Relaxed surfaces of SiB2BeO6 (Fdd2)

Miller indices refer to the conventional cell with roughly a = 5.5 Å, b = 5.5 Å, c = 20.8 Å. A slab's termination, or an adsorbate's site, needn't be the most stable one. Unless it was free, the lattice is the bulk crystal's, which may come from another functional.

A (012) slab (20 B, 10 Be, 60 O and 10 Si atoms), relaxed in r2SCAN with the first 40 atoms held:
100
Lattice="5.4492 0 0 2.7246 12.1545 0 0 0 27.0044" pbc="T T F"
B 1.362 3.71 11.296
O 6.677 6.949 11.253
O 4.222 6.833 11.483
O 5.643 4.489 11.588
O 2.531 4.408 11.749
Be 2.725 1.598 11.764
B 5.449 1.584 11.757
O 1.252 2.342 11.936
Si 4.087 11.353 12.086
O 4.197 2.179 12.26
O 0.135 0.255 12.475
B 2.725 9.171 12.518
O 2.59 0.138 12.705
O 3.893 9.949 12.811
B 4.087 7.044 12.979
Be 6.811 7.058 12.986
O 7.005 9.868 12.972
O 2.834 7.802 13.159
Si 2.725 4.658 13.308
O 5.339 7.639 13.482
B 4.087 2.476 13.741
O 3.952 5.715 13.697
O 1.497 5.599 13.927
O 2.918 3.255 14.033
B 2.725 0.35 14.201
Be 5.449 0.364 14.208
O 5.256 3.174 14.194
O 3.977 1.108 14.381
Si 6.811 10.119 14.531
O 1.472 0.945 14.704
O 5.584 11.175 14.92
B 5.449 7.937 14.963
O 2.59 11.059 15.15
O 6.618 8.715 15.255
B 1.362 5.81 15.424
Be 4.087 5.824 15.431
O 4.28 8.634 15.416
O 5.559 6.568 15.603
Si 5.449 3.424 15.753
O 2.615 6.405 15.927
O 1.943 8.008 6.852
Be 6.929 9.28 7.792
O 2.831 10.124 7.94
O 4.957 1.378 8.125
Si 2.576 7.354 8.141
O 2.894 5.757 8.28
B 3.96 9.548 8.288
O 5.263 10.079 8.401
O 3.924 8.161 8.789
B 3.894 5.08 8.896
Be 5.757 2.279 9.142
O 3.797 3.693 9.092
O 6.897 7.975 9.147
O 5.035 5.683 9.333
Si 4.274 0.625 9.372
B 2.756 2.917 9.486
O 1.452 3.372 9.658
O 6.672 11.306 9.829
O 2.941 1.594 9.887
B 5.488 10.474 9.89
O 5.391 1.341 10.362
Be 4.102 8.328 10.549
B 6.827 8.308 10.528
O 4.379 11.183 10.489
O 5.595 9.139 10.645
Si 5.441 5.915 10.893
O 2.632 8.895 11.023
O 1.265 4.463 16.072
B 1.397 1.223 16.241
O 4.239 4.435 16.264
O 5.678 2.022 16.454
O 2.616 1.786 16.669
B 2.742 11.217 16.709
Be 5.403 11.21 16.683
O 3.963 12.024 16.864
Si 4.107 8.971 16.987
O 2.827 9.931 17.286
O 6.95 11.876 17.262
B 2.761 6.675 17.449
O 5.368 9.851 17.413
O 3.813 7.543 17.725
B 4.137 4.561 17.821
Be 1.496 4.384 17.852
O 2.911 5.353 18.058
Si 2.867 2.296 18.199
O 5.475 5.225 18.232
O 6.874 7.221 18.155
O 4.133 3.298 18.337
O 1.589 3.12 18.639
B 6.648 12.06 18.622
B 6.024 6.261 18.873
O 3.319 0.996 19.079
O 6.777 10.979 19.517
Be 2.907 10.218 19.74
B 5.432 10.326 19.717
Si 6.817 8.048 19.757
O 4.26 10.949 19.765
O 5.554 8.996 19.987
O 2.708 8.749 20.131
O 6.149 6.578 20.179

A (103) slab (20 B, 10 Be, 60 O and 10 Si atoms), relaxed in r2SCAN with the first 40 atoms held:
100
Lattice="5.4492 0 0 0 13.6097 0 0 0 24.8095" pbc="T T F"
Si 2.725 1.956 10.622
Si 4.087 8.761 10.622
Be 1.362 4.375 10.736
B 4.087 4.363 10.726
B 2.725 6.537 10.655
Be 0 11.18 10.736
B 2.725 11.167 10.726
B 4.087 13.342 10.655
O 2.834 5.076 11.039
O 3.977 11.881 11.039
O 2.918 0.446 11.083
O 3.893 7.251 11.083
O 5.256 0.337 11.226
O 3.952 2.926 11.194
O 1.556 7.142 11.226
O 2.86 9.731 11.194
O 5.339 4.857 11.328
O 1.472 11.662 11.328
O 1.497 2.77 11.4
O 5.314 9.575 11.4
Si 0 0.303 12.805
B 0 4.884 12.839
Si 1.362 7.108 12.805
B 1.362 11.689 12.839
B 1.362 2.71 12.91
Be 4.087 2.722 12.919
B 0 9.515 12.91
Be 2.725 9.527 12.919
O 0.11 3.423 13.223
O 1.252 10.228 13.223
O 1.169 5.598 13.266
O 0.194 12.403 13.266
O 1.227 1.273 13.378
O 4.28 5.489 13.41
O 0.135 8.078 13.378
O 2.531 12.294 13.41
O 2.615 3.204 13.511
O 4.197 10.009 13.511
O 4.222 1.117 13.583
O 2.59 7.922 13.583
O 4.397 4.958 7.039
O 2.415 11.763 7.039
O 0.236 2.523 7.861
O 1.126 9.328 7.861
Si 5.257 4.068 8.052
Si 1.554 10.873 8.052
Be 3.597 5.484 8.277
Be 3.214 12.289 8.277
O 1.008 0.315 8.372
B 1.169 1.691 8.448
O 0.354 7.12 8.372
B 0.194 8.496 8.448
B 1.342 6.253 8.645
B 0.02 13.057 8.645
O 1.144 4.866 8.657
O 0.218 11.671 8.657
O 2.291 2.172 9.038
O 2.65 6.572 8.957
O 4.52 8.977 9.038
O 4.161 13.377 8.957
O 4.167 4.359 9.26
O 2.644 11.164 9.26
Si 4.112 5.505 15.045
Si 2.7 12.31 15.045
Be 1.422 1.008 15.19
B 2.747 3.225 15.215
Be 5.389 7.813 15.19
B 4.064 10.03 15.215
B 4.087 0.967 15.262
B 2.725 7.772 15.262
O 2.879 1.759 15.49
O 3.912 3.961 15.455
O 2.82 6.402 15.469
O 3.932 8.564 15.49
O 2.9 10.766 15.455
O 3.992 13.206 15.469
O 5.363 6.345 15.552
O 1.449 13.15 15.552
O 1.547 3.694 15.753
O 5.264 10.498 15.753
O 5.328 1.504 15.886
O 1.484 8.309 15.886
B 0.245 1.372 17.269
B 1.117 8.177 17.269
Si 1.291 3.891 17.362
Si 0.072 10.696 17.362
O 0.018 4.814 17.755
O 1.345 11.618 17.755
O 0.144 0.11 17.882
O 0.848 2.384 17.887
B 5.343 6.159 17.888
O 1.218 6.915 17.882
O 0.514 9.188 17.887
B 1.468 12.963 17.888
Be 2.802 6.044 18.011
Be 4.01 12.849 18.011
O 2.543 4.564 18.072
O 4.168 6.754 18.104
O 4.269 11.369 18.072
O 2.643 13.559 18.104
